Relaxed point defects in Sc2InTe4 (Cmcm)

Each is one defect in a periodic cell, named by the atoms that it adds and removes. Nearby atoms may have rearranged, and its site needn't be the most stable one. Unless it was free, the lattice is the bulk crystal's, which may come from another functional.

One interstitial H atom (HIn4Sc8Te16), relaxed in r2SCAN+rVV10 with the lattice free:
29
Lattice="-2.0809 -6.9582 0.0184 4.1359 0.0464 -14.5608 16.5905 0.0943 -29.1081" pbc="T T T"
Te 18.686 -0.665 -40.161
Te 16.625 -3.572 -38.248
Sc 16.609 -4.776 -35.624
In 16.666 -1.279 -32.375
Te 14.593 -3.173 -30.842
Sc 12.501 -4.986 -30.088
Sc 14.581 -1.986 -28.237
Te 12.472 -3.796 -27.48
Te 10.405 -0.744 -25.627
In 10.382 -5.62 -25.095
Te 8.303 -3.615 -23.636
Sc 10.408 -1.76 -22.836
Te 10.38 -6.728 -22.091
Sc 8.31 -4.776 -21.008
Te 10.433 -3 -20.242
Te 8.501 -6 -18.328
H 8.296 -2.168 -18.208
In 8.332 -0.529 -17.734
Te 6.209 -3.302 -16.314
Sc 4.137 -5.064 -15.449
Te 8.34 -0.114 -14.811
Sc 6.223 -2.051 -13.72
Te 4.168 -3.865 -12.844
In 2.117 -5.707 -10.499
Sc 2.086 -1.794 -8.262
Te 2.11 -6.805 -7.48
Te 2.051 -3.057 -5.669
Te -0.122 -6.024 -3.763
Te 0.033 -0.204 -0.285

One Sc vacancy (In10Sc19Te40), relaxed in r2SCAN+rVV10:
69
Lattice="-10.1978 -6.8872 0 0 -13.7744 0 -20.3955 -13.7744 14.59" pbc="T T T"
Te -10.166 -6.912 0.011
Sc -6.078 -15.761 0.918
Sc -8.159 -8.808 0.899
Sc -3.963 -8.803 0.93
Sc -1.965 -1.95 0.963
Te -6.086 -10.657 1.714
Te -12.176 -17.573 1.784
Te -8.144 -17.551 1.794
Te -10.117 -10.725 1.77
Te -4.009 -3.795 1.751
In -8.292 -12.927 2.708
In -3.858 -12.644 2.689
In -6.29 -5.746 2.739
Te -6.001 -14.37 3.641
Te -8.192 -7.722 3.622
Te -12.213 -21.514 3.667
Te -10.315 -14.638 3.653
Te -14.376 -14.401 3.66
In -10.21 -19.257 3.887
In -12.2 -12.697 4.546
Te -16.371 -17.576 5.536
Te -12.273 -17.486 5.624
Te -8.123 -17.513 5.606
Te -14.308 -10.657 5.596
Te -10.254 -10.66 5.598
Sc -18.338 -15.684 6.331
Sc -16.341 -22.516 6.387
Sc -14.409 -15.753 6.394
Sc -10.157 -15.69 6.428
Sc -12.273 -8.782 6.421
Te -10.217 -20.596 7.161
Te -18.365 -20.656 7.317
Te -12.299 -13.788 7.321
Te -14.287 -20.684 7.456
Te -16.363 -13.82 7.478
Sc -18.444 -25.627 8.234
Sc -20.416 -18.816 8.227
Sc -16.359 -18.719 8.183
Sc -12.218 -18.702 8.246
Sc -14.305 -11.853 8.246
Te -16.343 -23.756 9.005
Te -18.451 -16.874 8.974
Te -14.315 -16.894 9.034
Te -20.422 -23.734 9.084
Te -22.429 -16.887 9.055
In -24.494 -28.657 10.407
In -16.369 -14.998 10.495
Te -16.429 -19.875 10.947
Te -22.371 -26.738 10.961
In -18.384 -22.22 11.019
Te -24.45 -19.884 10.963
Te -20.307 -19.896 10.964
In -20.385 -15.189 10.986
Te -18.418 -12.933 10.966
In -22.361 -21.743 11.819
Te -18.299 -16.857 12.846
Te -26.482 -30.661 12.88
Te -24.414 -23.766 12.881
Te -22.366 -16.858 12.9
Te -20.328 -23.71 13.115
Sc -26.495 -25.632 13.632
Sc -28.532 -32.526 13.698
Sc -22.348 -25.632 13.685
Sc -24.399 -18.711 13.674
Sc -20.342 -18.738 13.669
Te -24.416 -27.597 14.547
Te -28.483 -27.572 14.555
Te -26.467 -20.694 14.58
Te -22.401 -20.643 14.566

One Te vacancy (In10Sc20Te39), relaxed in r2SCAN+rVV10:
69
Lattice="-10.1978 -6.8872 0 0 -13.7744 0 -20.3955 -13.7744 14.59" pbc="T T T"
Te -8.178 -13.789 0.029
Te -4.071 -13.789 0.038
Te -6.11 -6.876 0.059
Te -2.021 -6.868 0.11
Sc -10.204 -15.737 0.636
Sc -8.133 -8.813 0.948
Sc -4.09 -8.814 0.942
Sc -2.005 -1.916 0.946
Sc -6.119 -15.668 0.966
Te -12.165 -17.522 1.708
Te -8.227 -17.501 1.718
Te -10.162 -10.67 1.715
Te -6.102 -10.7 1.713
Te -4.083 -3.781 1.716
Te -12.237 -21.409 3.647
In -14.371 -19.255 3.647
In -10.234 -19.228 3.647
Te -14.339 -14.694 3.647
Te -6.226 -14.504 3.647
In -9.08 -13.34 3.647
In -12.297 -12.428 3.647
Te -8.241 -7.649 3.647
In -6.106 -5.572 3.647
Te -16.3 -17.587 5.582
Te -12.165 -17.522 5.587
Te -8.227 -17.501 5.577
Te -14.281 -10.668 5.579
Te -10.162 -10.67 5.58
Sc -16.317 -22.555 6.329
Sc -18.33 -15.701 6.347
Sc -12.203 -8.803 6.349
Sc -14.288 -15.701 6.353
Sc -10.204 -15.737 6.659
Te -16.307 -13.763 7.236
Te -12.219 -13.755 7.185
Te -18.375 -20.677 7.266
Te -14.269 -20.676 7.257
Te -20.377 -13.809 7.316
Sc -18.33 -25.714 8.209
Sc -20.396 -18.77 8.22
Sc -16.287 -18.788 8.204
Sc -12.244 -18.846 8.208
Sc -14.272 -11.906 8.208
Te -16.316 -23.782 8.982
Te -22.441 -16.896 8.997
Te -18.33 -16.9 8.994
Te -14.244 -16.9 9.002
Te -20.395 -23.877 9.119
In -24.48 -28.991 10.942
Te -22.446 -26.815 10.942
In -22.478 -22.06 10.942
In -18.307 -22.057 10.942
Te -24.496 -19.907 10.942
Te -20.398 -19.927 10.942
Te -16.291 -19.896 10.942
In -20.382 -15.184 10.942
In -16.312 -15.235 10.942
Te -18.322 -13.029 10.942
Te -20.395 -23.877 12.766
Te -26.514 -30.669 12.903
Te -24.442 -23.787 12.883
Te -22.441 -16.896 12.888
Te -18.33 -16.9 12.891
Sc -28.528 -32.601 13.676
Sc -26.485 -25.675 13.681
Sc -22.442 -25.733 13.677
Sc -24.47 -18.794 13.677
Sc -20.396 -18.77 13.664
Te -20.377 -13.809 14.569
